Relaxed crystal structures

LiLaAu2 (Fm-3m), relaxed in r2SCAN:
{"group": "Fm-3m", "cell": {"a": 7.136}, "sites": [["La", "4a", 0, 0, 0], ["Li", "4b", 0.5, 0.5, 0.5], ["Au", "8c", 0.25, 0.25, 0.25]]}

Na5Li6Bi4 (P-43m), relaxed in r2SCAN:
{"group": "P-43m", "cell": {"a": 7.042}, "sites": [["Bi", "4e", 0.2475, 0.2475, 0.2475], ["Na", "4e", 0.7817, 0.7817, 0.7817], ["Na", "1b", 0.5, 0.5, 0.5], ["Li", "3c", 0, 0.5, 0.5], ["Li", "3d", 0.5, 0, 0]]}

Li2GdAu4 (I4/mmm), relaxed in r2SCAN:
{"group": "I4/mmm", "cell": {"a": 7.029, "c": 5.228}, "sites": [["Gd", "2a", 0, 0, 0], ["Li", "4d", 0, 0.5, 0.25], ["Au", "8h", 0.2994, 0.2994, 0]]}

Li2GdAu4 (I4/mmm), relaxed in PBEsol:
{"group": "I4/mmm", "cell": {"a": 6.972, "c": 5.174}, "sites": [["Gd", "2a", 0, 0, 0], ["Li", "4d", 0, 0.5, 0.25], ["Au", "8h", 0.2997, 0.2997, 0]]}
